Relaxed crystal structures

Pd(OH)2 (P-3m1), relaxed in r2SCAN+rVV10:
{"group": "P-3m1", "cell": {"a": 3.452, "c": 4.254}, "sites": [["Pd", "1a", 0, 0, 0], ["O", "2d", "1/3", "2/3", 0.2342], ["H", "2d", "1/3", "2/3", 0.4621]]}

Ge(OH)2 (P-3m1), relaxed in r2SCAN+rVV10:
{"group": "P-3m1", "cell": {"a": 3.582, "c": 4.568}, "sites": [["Ge", "1a", 0, 0, 0], ["O", "2d", "1/3", "2/3", 0.2437], ["H", "2d", "1/3", "2/3", 0.4559]]}
